Relaxed crystal structures

Sr2NdMn2O7 (I4/mmm), relaxed in r2SCAN:
{"group": "I4/mmm", "cell": {"a": 3.843, "c": 19.956}, "sites": [["Sr", "4e", 0, 0, 0.1831], ["Nd", "2a", 0, 0, 0], ["Mn", "4e", 0, 0, 0.4029], ["O", "2b", 0, 0, 0.5], ["O", "4e", 0, 0, 0.3073], ["O", "8g", 0, 0.5, 0.0904]]}

BaLa2Fe2O7 (I4/mmm), relaxed in r2SCAN:
{"group": "I4/mmm", "cell": {"a": 3.923, "c": 20.844}, "sites": [["Ba", "2a", 0, 0, 0], ["La", "4e", 0, 0, 0.1822], ["Fe", "4e", 0, 0, 0.4055], ["O", "2b", 0, 0, 0.5], ["O", "4e", 0, 0, 0.2941], ["O", "8g", 0, 0.5, 0.1051]]}

BaNd2Mn2O7 (I4/mmm), relaxed in r2SCAN:
{"group": "I4/mmm", "cell": {"a": 3.902, "c": 20.467}, "sites": [["Ba", "2a", 0, 0, 0], ["Nd", "4e", 0, 0, 0.1818], ["Mn", "4e", 0, 0, 0.4009], ["O", "2b", 0, 0, 0.5], ["O", "4e", 0, 0, 0.2945], ["O", "8g", 0, 0.5, 0.1072]]}
